Relaxed surfaces of AlI3Cl6 (C2/c)

Miller indices refer to the conventional cell with roughly a = 27.5 Å, b = 7.1 Å, c = 14.2 Å, beta = 110.4°. A slab's termination, or an adsorbate's site, needn't be the most stable one. Unless it was free, the lattice is the bulk crystal's, which may come from another functional.

A (100) slab (4 Al, 24 Cl and 12 I atoms), relaxed in r2SCAN+rVV10:
40
Lattice="7.1064 0 0 0 14.0326 0 0 0 26.9825" pbc="T T F"
Cl 4.902 4.101 7.326
Cl 2.205 11.117 7.326
I 4.775 1.919 8.23
I 2.332 8.935 8.23
Cl 1.045 0.131 8.669
Cl 6.062 7.147 8.669
Cl 2.32 6.256 9.178
Cl 4.786 13.272 9.178
Al 0.333 6.432 10.096
Al 6.774 13.448 10.096
I 3.23 2.735 10.555
I 3.877 9.752 10.555
Cl 6.858 4.406 10.697
Cl 0.249 11.422 10.697
Cl 6.515 0.624 11.812
Cl 0.591 7.64 11.812
Cl 4.119 6.518 12.472
Cl 2.987 13.534 12.472
I 1.563 3.61 12.762
I 5.543 10.627 12.762
I 5.543 5.807 14.22
I 1.563 12.823 14.22
Cl 2.987 2.899 14.51
Cl 4.119 9.915 14.51
Cl 6.515 1.777 15.17
Cl 0.591 8.793 15.17
Cl 0.249 5.011 16.286
Cl 6.858 12.027 16.286
I 3.877 6.682 16.427
I 3.23 13.698 16.427
Al 6.774 2.985 16.886
Al 0.333 10.002 16.886
Cl 4.786 3.161 17.804
Cl 2.32 10.178 17.804
Cl 1.045 2.27 18.314
Cl 6.062 9.286 18.314
I 4.775 0.482 18.753
I 2.332 7.498 18.753
Cl 2.205 5.317 19.656
Cl 4.902 12.333 19.656

A (310) slab (8 Al, 48 Cl and 24 I atoms), relaxed in r2SCAN+rVV10 with the first 40 atoms held:
80
Lattice="14.0326 0 0 -4.6621 16.6732 0 0 0 27.5904" pbc="T T F"
I 6.619 5.059 11.27
Cl 0.632 3.322 11.538
I 7.431 7.797 11.656
Cl 6.39 13.81 11.668
I 8.283 10.594 11.827
Cl 12.461 0.259 12.003
Cl 3.926 5.786 11.978
I 0.415 7.378 12.159
I 9.768 1.087 12.588
Cl -0.626 13.032 12.604
Cl 11.779 4.531 12.659
Cl 4.188 9.417 12.682
I 3.442 11.659 12.713
Cl 2.635 14.411 12.666
Al 7.628 14.949 12.941
Cl 9.651 14.122 13.014
Cl 7.649 1.902 13.245
Cl -0.054 16.491 13.361
Al 0.611 14.491 13.492
Cl 11.205 8.683 13.564
Cl 7.536 11.033 14.026
Al 4.097 5.225 14.098
Cl 4.763 3.225 14.229
Cl 1.722 1.141 14.345
Al 11.114 4.768 14.649
Cl 9.09 5.595 14.577
Cl 2.074 5.305 14.925
I 1.267 8.058 14.878
Cl 0.52 10.3 14.908
Cl 6.962 15.186 14.932
I -0.397 1.957 15.002
Cl 5.335 6.685 14.986
I 4.294 12.338 15.432
Cl 10.942 2.785 15.587
Cl 0.783 13.931 15.613
I 10.458 9.123 15.763
Cl 12.351 5.907 15.922
I -2.722 11.92 15.935
Cl 4.076 16.395 16.053
I -1.911 14.657 16.32
Cl 3.752 1.088 7.036
Cl 7.157 1.981 7.088
Cl -2.23 9.154 7.186
I 2.78 15.89 7.625
Al 5.165 2.361 7.926
Cl 4.777 4.432 7.854
Cl -3.007 13.306 8.018
Cl 3.037 13.587 8.124
Cl 1.776 5.761 8.866
Al 11.172 9.369 9.176
Cl 9.122 10.169 9.154
I -0.371 6.546 9.504
I 8.804 0.151 10.05
Cl 5.369 1.775 10.052
Cl 11.018 7.382 10.121
I -3.646 13.709 10.245
Cl -1.649 10.535 10.446
I -2.72 16.466 10.451
Cl 8.746 4.289 10.594
I 2.758 2.541 10.826
I 6.613 0.502 16.765
Cl -4.037 15.428 16.996
I 7.428 3.25 17.14
Cl 6.357 9.182 17.145
I 8.354 6.008 17.345
Cl 4.002 1.269 17.539
I 0.566 2.893 17.54
Cl 7.723 12.334 17.469
I 5.08 13.171 18.087
Cl 9.619 9.548 18.436
Al 7.569 10.348 18.414
Cl 2.933 13.955 18.724
Cl 1.671 6.129 19.466
Cl 7.715 6.411 19.572
Al 4.205 0.683 19.664
Cl -0.068 15.285 19.737
I 1.929 3.827 19.965
Cl 6.938 10.563 20.404
Cl 2.214 1.062 20.502
Cl 5.618 1.955 20.554

A (110) slab (8 Al, 48 Cl and 24 I atoms), relaxed in r2SCAN+rVV10:
80
Lattice="14.0972 0 0 4.6407 13.2431 0 0 0 32.5209" pbc="T T F"
Cl 5.629 0.369 7.147
Cl 8.066 2.512 8.378
Al 6.856 0.72 8.813
Cl 12.745 12.404 9.465
Cl 4.336 8.408 9.766
Cl 15.531 6.541 9.929
Cl 6.706 10.734 10.04
Cl 15.26 10.063 10.188
I 8.355 12.421 10.292
Cl 5.589 1.292 10.53
I 9.813 2.733 10.545
Al 16.485 8.408 10.577
I 12.91 6.667 10.959
I 7.676 4.411 11.656
Cl 10.696 6.722 11.822
Cl 3.874 4.221 12.347
I 9.837 11.011 12.338
Cl 11.318 2.959 12.38
I 5.444 5.961 12.612
Cl 16.648 8.237 12.779
Cl 7.209 8.193 12.905
Cl 7.977 0.371 13.055
I 4.35 10.421 13.128
I 14.156 5.309 13.256
Cl 6.006 12.089 13.444
Cl 13.341 9.527 13.577
I 16.227 12.086 13.901
Cl 3.743 1.068 13.956
I 11.168 9.576 14.501
I 9.43 0.557 14.903
Al 7.513 7.912 15.069
Cl 13.745 1.815 15.177
Cl 6.318 3.029 15.282
Cl 8.703 6.184 15.276
I 1.469 4.031 15.405
Al 4.977 1.348 15.652
Cl 3.113 5.708 15.65
Cl 8.58 9.691 15.757
Cl 5.625 7.867 16.013
Cl 11.402 4.114 16.214
Cl 10.686 12.895 16.307
Cl 16.463 9.142 16.508
Cl 13.508 7.318 16.764
Al 12.47 2.418 16.869
Cl 4.878 11.301 16.871
I 6.522 12.978 17.116
Cl 11.129 0.737 17.239
Cl 13.385 10.825 17.245
Cl 3.702 1.951 17.344
Al 14.575 9.097 17.452
I 8.017 3.209 17.618
I 10.92 7.433 18.02
Cl 13.705 2.698 18.565
I 5.861 4.923 18.62
Cl 8.748 7.482 18.944
Cl 1.985 4.92 19.077
I 7.932 11.7 19.265
I 3.641 6.588 19.393
Cl 9.47 3.395 19.466
Cl 14.879 8.816 19.616
Cl 5.44 8.772 19.742
I 16.644 11.048 19.909
Cl 6.129 0.807 20.141
I 12.251 5.998 20.183
Cl 18.215 12.788 20.174
Cl 11.392 10.287 20.699
I 14.412 12.598 20.864
I 9.179 10.342 21.562
Al 5.603 8.601 21.944
I 7.635 1.033 21.976
Cl 11.859 2.474 21.99
I 13.734 4.588 22.229
Cl 6.828 6.946 22.333
Cl 15.382 6.275 22.481
Cl 6.558 10.468 22.592
Cl 3.655 8.601 22.755
Cl 9.343 4.605 23.056
Al 10.591 3.046 23.708
Cl 9.382 1.254 24.143
Cl 11.819 3.397 25.374

A (11-1) slab (8 Al, 48 Cl and 24 I atoms), relaxed in r2SCAN+rVV10 with the first 32 atoms held:
80
Lattice="14.0972 0 0 6.4319 14.3543 0 0 0 27.1114" pbc="T T F"
I 4.813 1.386 11.317
Cl 17.334 9.23 11.336
Cl 10.919 11.701 11.421
Cl 5.941 6.986 11.534
Cl 11.497 7.61 11.624
I 10.265 2.267 11.754
Cl 15.366 3.2 11.819
Al 7.132 5.367 12.174
I 6.568 10.666 12.225
I 3.457 3.647 12.592
Cl 8.617 0.942 12.809
Cl 15.075 11.608 12.788
Cl 9.022 5.854 12.981
I 12.502 1.191 13.217
Cl 8.505 13.92 13.153
Cl 15.188 6.709 13.458
Cl 6.074 4.153 13.653
I 8.76 9.671 13.894
Cl 5.091 11.296 13.959
Cl 12.239 5.008 14.131
Cl 12.645 9.92 14.303
Cl 12.619 13.608 14.324
I 3.708 7.215 14.519
I 0.596 0.196 14.887
Al 14.13 5.495 14.937
Cl 5.896 7.663 15.292
I 10.996 8.595 15.358
Cl 9.765 3.252 15.487
Cl 15.32 3.876 15.578
Cl 16.775 13.515 15.69
Cl 3.928 1.632 15.775
I 16.448 9.476 15.795
Cl 5.542 9.468 6.707
Cl 13.382 3.947 7.12
Cl 10.367 2.382 7.766
Cl 10.896 7.005 7.849
I 7.13 7.495 7.768
Cl 10.796 10.89 8.013
I 15.957 4.487 8.16
I 18.827 10.994 8.457
Al 12.283 2.743 8.588
I 9.114 5.842 8.873
Cl 4.034 5.011 8.96
Cl 7.98 0.51 9.156
Cl 13.398 1.067 9.179
I 14.608 6.807 9.403
Cl 14.929 10.814 9.383
Cl 8.476 13.224 9.446
Al 9.613 11.473 9.658
Cl 8.347 9.78 10.215
I 12.745 13.549 10.205
Cl 12.024 4.052 10.345
Cl 7.383 4.108 10.377
Cl 17.69 12.57 10.461
I 13.13 8.967 10.596
Al 16.262 11.032 11.127
Al 11.432 14.185 15.985
I 8.132 1.895 16.515
Cl 13.879 6.754 16.734
Cl 10.004 12.647 16.651
Cl 9.238 6.811 16.766
Cl 12.915 1.082 16.897
I 14.949 11.668 16.906
Al 18.081 13.744 17.454
Cl 6.333 0.048 17.729
I 6.654 4.056 17.708
Cl 19.218 11.993 17.666
Cl 7.864 9.795 17.932
Cl 13.282 10.352 17.955
I 12.148 5.02 18.238
Cl 3.131 5.851 18.152
Al 8.978 8.119 18.524
I 8.867 14.222 18.655
I 5.305 6.375 18.951
Cl 16.897 14.327 19.099
I 14.132 3.367 19.344
Cl 10.366 3.857 19.262
Cl 10.894 8.481 19.345
Cl 7.88 6.915 19.991
Cl 1.623 1.394 20.405

A (31-1) slab (8 Al, 48 Cl and 24 I atoms), relaxed in r2SCAN+rVV10 with the first 36 atoms held:
80
Lattice="15.7294 0 0 6.7545 14.8048 0 0 0 28.0564" pbc="T T F"
Cl 6.924 6.85 11.552
I 9.331 1.614 11.748
Cl 17.236 12.479 11.957
Cl 5.511 0.345 12.232
I 3.31 6.301 12.575
Cl 13.88 11.102 12.63
Cl 2.697 2.387 12.738
Cl 5.983 3.703 12.818
I 10.988 6.486 12.895
Cl 9.456 8.911 12.923
Cl 12.291 4.515 12.97
Cl 8.769 13.073 12.987
Cl 12.86 0.854 13.113
I 19.051 9.19 13.058
Cl 15.278 7.093 13.228
I 19.119 12.058 13.322
Al 4.766 2.072 13.373
I 7.95 0.043 13.73
I 10.667 12.638 14.327
I 15.228 0.623 14.734
Al 13.851 10.609 14.683
Cl 3.339 5.589 14.828
Cl 5.756 11.827 14.943
I 15.295 3.491 14.999
Cl 9.161 3.77 15.133
Cl 6.326 8.166 15.087
Cl 16.602 14.413 15.07
I 7.629 6.196 15.162
Cl 12.634 8.978 15.238
Cl 15.92 10.295 15.318
Cl 4.736 1.579 15.426
I 15.307 6.38 15.481
Cl 13.105 12.336 15.825
Cl 1.381 0.202 16.099
I 9.286 11.067 16.308
Cl 11.692 5.832 16.504
Cl 17.176 7.852 7.097
Cl 12.017 9.74 7.452
Cl 3.14 3.796 7.716
I 13.95 9.347 8.789
Al 17.104 7.328 9.13
I 9.396 12.148 9.409
Cl 8.963 8.801 9.467
I 2.814 0.206 9.56
Cl 12.371 0.619 9.65
Cl 9.532 5 9.63
Cl 15.924 5.656 9.638
I 10.848 3.039 9.676
Cl 3.429 7.064 9.846
I 2.964 3.134 9.967
Cl 16.295 9.028 10.293
Cl 11.268 11.6 10.666
I 12.506 7.821 10.827
Cl 14.997 2.582 10.979
Cl 21.823 13.816 11.097
Al 13.92 0.788 11.183
Al 7.909 8.716 11.333
Cl 6.655 10.405 11.571
Cl 11.962 2.276 16.486
Al 10.708 3.965 16.723
Al 20.426 11.893 16.873
Cl 19.277 13.67 16.959
Cl 19.349 10.1 17.078
I 6.111 4.86 17.229
Cl 7.349 1.082 17.391
Cl 2.322 3.654 17.763
I 15.653 9.547 18.09
Cl 15.188 5.618 18.21
Cl 18.422 7.025 18.418
Cl 9.085 7.681 18.427
I 7.768 9.642 18.381
Cl 6.246 12.063 18.407
I 15.802 12.475 18.497
I 9.22 0.534 18.647
Cl 9.654 3.88 18.589
Al 17.242 5.353 18.927
I 4.667 3.334 19.268
Cl 15.476 8.886 20.34
Cl 6.599 2.941 20.604
Cl 17.17 4.83 20.96

A (111) slab (8 Al, 48 Cl and 24 I atoms), relaxed in r2SCAN+rVV10 with the first 40 atoms held:
80
Lattice="14.0972 0 0 2.8496 15.4692 0 0 0 28.3379" pbc="T T F"
Cl 10.522 13.258 11.131
Cl 7.211 14.923 11.255
Al 14.245 7.919 11.496
I 9.849 9.019 11.815
I 5.421 12.773 11.93
I 7.658 10.957 11.965
I 8.32 1.494 12.156
Cl 5.499 7.766 12.197
Cl 7.849 5.256 12.346
Cl 3.772 11.147 12.404
Cl 12.892 6.601 12.599
Cl 15.44 8.936 12.909
I 14.066 12.622 12.902
I 3.669 5.696 13.003
Cl 5.703 2.069 13.181
Al 4.645 0.16 13.32
Cl 11.327 10.072 13.33
Cl 2.012 4.087 13.503
Cl 10.554 3.8 14.065
Cl 2.754 0.538 14.182
Cl 13.635 1.965 14.155
Cl 8.685 14.172 14.273
Cl 3.13 13.886 14.835
Al 11.744 2.343 15.018
Cl 7.912 7.9 15.008
Cl 10.686 0.435 15.157
I 15.57 12.277 15.335
I 5.172 5.351 15.436
Cl 3.798 9.037 15.429
Cl 6.346 11.372 15.739
Cl 1.369 6.825 15.934
Cl 11.39 12.716 15.992
Cl 13.74 10.207 16.141
I 8.069 1.01 16.182
I 13.817 5.2 16.408
I 11.581 7.016 16.373
I 9.389 8.953 16.523
Al 4.993 10.054 16.842
Cl 12.027 3.05 17.083
Cl 8.717 4.715 17.207
I 5.318 1.989 7.234
Cl 3.603 0.456 7.593
Cl 12.311 0.21 8.079
Cl 4.168 13.893 8.276
Cl 9.786 4.302 9.138
Al 16.332 14.26 9.095
Cl 15.315 12.338 9.256
Cl 5.617 5.422 9.545
I 6.942 1.675 9.649
Cl 8.158 7.753 9.889
Cl 3.194 3.165 10.164
Cl 13.088 9.123 10.188
I 12.712 12.897 10.273
Cl 1.432 6.61 10.383
I 13.394 3.426 10.547
I 1.494 1.569 10.609
I 11.253 5.392 10.665
Al 6.767 6.463 10.986
Cl 16.588 14.954 11.173
Cl 10.506 1.122 11.359
Cl 5.883 1.381 16.978
Cl 2.65 3.019 17.165
Al 12.471 11.509 17.351
I 0.798 0.935 17.729
I 7.986 12.58 17.673
I 5.845 14.547 17.791
Cl 3.709 11.362 17.955
I 6.527 5.076 18.065
Cl 6.15 8.849 18.15
Cl 16.044 14.807 18.174
Cl 11.081 10.22 18.449
I 9.447 0.829 18.689
Cl 13.621 12.551 18.793
Cl 3.923 5.634 19.082
Al 2.907 3.713 19.243
Cl 9.452 13.671 19.2
Cl 0.974 4.079 20.062
Cl 4.078 2.294 20.259
Cl 12.786 2.048 20.745
I 11.071 0.515 21.104

A (301) slab (16 Al, 96 Cl and 48 I atoms), relaxed in r2SCAN+rVV10 with the first 48 atoms held:
160
Lattice="7.1064 0 0 0 57.4605 0 0 0 27.0486" pbc="T T F"
Al 3.911 18.286 11.287
Al 6.748 47.016 11.287
I 5.123 9.608 11.498
I 5.537 38.338 11.498
I 5.123 14.559 12.419
I 5.537 43.289 12.419
Al 3.911 5.881 12.63
Al 6.748 34.611 12.63
Cl 3.327 7.954 13.005
Cl 0.226 36.685 13.005
I 0.327 21.084 13.147
I 3.226 49.814 13.147
Cl 5.996 0.396 13.228
I 5.98 2.76 13.237
Cl 4.664 29.127 13.228
I 4.68 31.49 13.237
Cl 0.574 17.333 13.402
Cl 4.162 18.639 13.352
Cl 4.574 25.809 13.414
Cl 2.98 46.063 13.402
Cl 6.498 47.369 13.352
Cl 6.085 54.54 13.414
Cl 5.9 5.621 13.534
Cl 1.206 24.824 13.514
Cl 4.759 34.352 13.534
Cl 2.347 53.554 13.514
Cl 2.532 4.636 13.634
Cl 6.533 13.112 13.647
Cl 1.021 33.366 13.634
Cl 4.127 41.842 13.647
Cl 2.945 11.806 13.697
Cl 0.609 40.537 13.697
Cl 2.443 1.319 13.82
I 1.127 27.685 13.812
Cl 1.11 30.049 13.82
I 2.427 56.416 13.812
I 6.779 9.362 13.902
I 3.88 38.092 13.902
Cl 3.779 22.491 14.043
Cl 6.88 51.221 14.043
Al 3.195 24.565 14.418
Al 0.358 53.295 14.418
I 1.983 15.887 14.629
I 1.57 44.617 14.629
I 1.983 20.838 15.55
I 1.57 49.568 15.55
Al 3.195 12.16 15.761
Al 0.358 40.89 15.761
Cl 4.57 13.335 6.996
Cl 6.089 42.065 6.996
Cl 0.47 4.634 7.155
Cl 1.234 12.246 7.243
Cl 3.083 33.364 7.155
Cl 2.319 40.976 7.243
Cl 0.343 28.027 7.403
Cl 3.21 56.757 7.403
I 1.201 15.035 7.581
I 2.353 43.765 7.581
Cl 3.9 9.989 7.67
Cl 1.311 17.403 7.744
Cl 6.759 38.719 7.67
Cl 2.242 46.133 7.744
I 3.494 25.411 7.905
I 0.059 54.141 7.905
Al 3.281 12.028 8.047
Al 0.272 40.759 8.047
I 1.972 3.303 8.382
I 1.581 32.033 8.382
I 2.14 8.337 9.245
I 1.413 37.068 9.245
Al 0.219 28.355 9.479
Al 3.334 57.086 9.479
Cl 3.829 1.69 9.935
Cl 6.83 30.42 9.935
I 6.768 14.743 10.016
I 3.892 43.473 10.016
Cl 3.089 12.419 10.122
Cl 0.464 41.149 10.122
Cl 6.583 11.038 10.337
Cl 2.538 19.569 10.3
I 2.388 25.171 10.328
Cl 4.076 39.769 10.337
Cl 1.015 48.3 10.3
I 1.165 53.901 10.328
Cl 5.892 18.547 10.365
Cl 2.231 28.031 10.363
Cl 4.767 47.278 10.365
Cl 1.322 56.761 10.363
Cl 0.76 6.884 10.546
Cl 2.463 22.818 10.451
Cl 5.999 27.066 10.504
Cl 2.793 35.614 10.546
Cl 1.09 51.549 10.451
Cl 4.66 55.796 10.504
Cl 4.233 5.417 10.603
I 5.961 21.34 10.593
Cl 5.991 23.734 10.648
Cl 6.426 34.147 10.603
I 4.699 50.07 10.593
Cl 4.668 52.464 10.648
I 0.38 3.091 10.809
I 3.173 31.821 10.809
Cl 3.318 16.221 10.915
Cl 0.236 44.951 10.915
Cl 3.789 14.224 16.134
Cl 6.871 42.955 16.134
I 6.726 27.355 16.239
I 3.933 56.085 16.239
Cl 1.115 6.711 16.4
Cl 2.873 25.028 16.446
Cl 2.438 35.441 16.4
Cl 0.68 53.759 16.446
Cl 1.107 3.379 16.545
I 1.145 9.106 16.456
Cl 6.346 23.562 16.503
Cl 2.446 32.11 16.545
I 2.408 37.836 16.456
Cl 4.314 52.292 16.503
Cl 4.643 7.627 16.597
Cl 6.016 36.357 16.597
Cl 4.875 2.415 16.685
I 4.718 5.275 16.72
Cl 4.568 10.876 16.749
Cl 1.214 11.898 16.684
Cl 0.523 19.407 16.712
Cl 5.785 31.145 16.685
I 5.941 34.005 16.72
Cl 6.091 39.606 16.749
Cl 2.339 40.628 16.684
Cl 3.03 48.137 16.712
Cl 4.017 18.027 16.927
Cl 6.642 46.757 16.927
I 0.339 15.702 17.032
I 3.215 44.433 17.032
Cl 0.276 0.025 17.114
Cl 3.277 28.755 17.114
Al 6.887 2.09 17.569
Al 3.772 30.82 17.569
I 4.966 22.108 17.803
I 5.694 50.838 17.803
I 5.135 27.143 18.666
I 5.525 55.873 18.666
Al 3.825 18.417 19.001
Al 6.834 47.147 19.001
I 3.612 5.034 19.144
I 7.047 33.764 19.144
Cl 5.795 13.043 19.304
Cl 4.865 41.773 19.304
Cl 3.206 20.456 19.379
Cl 0.347 49.186 19.379
I 5.906 15.41 19.467
I 4.754 44.141 19.467
Cl 6.763 2.418 19.645
Cl 3.896 31.149 19.645
Cl 5.872 18.2 19.805
Cl 4.787 46.93 19.805
Cl 6.636 25.812 19.893
Cl 4.023 54.542 19.893
Cl 2.536 17.11 20.053
Cl 1.017 45.841 20.053
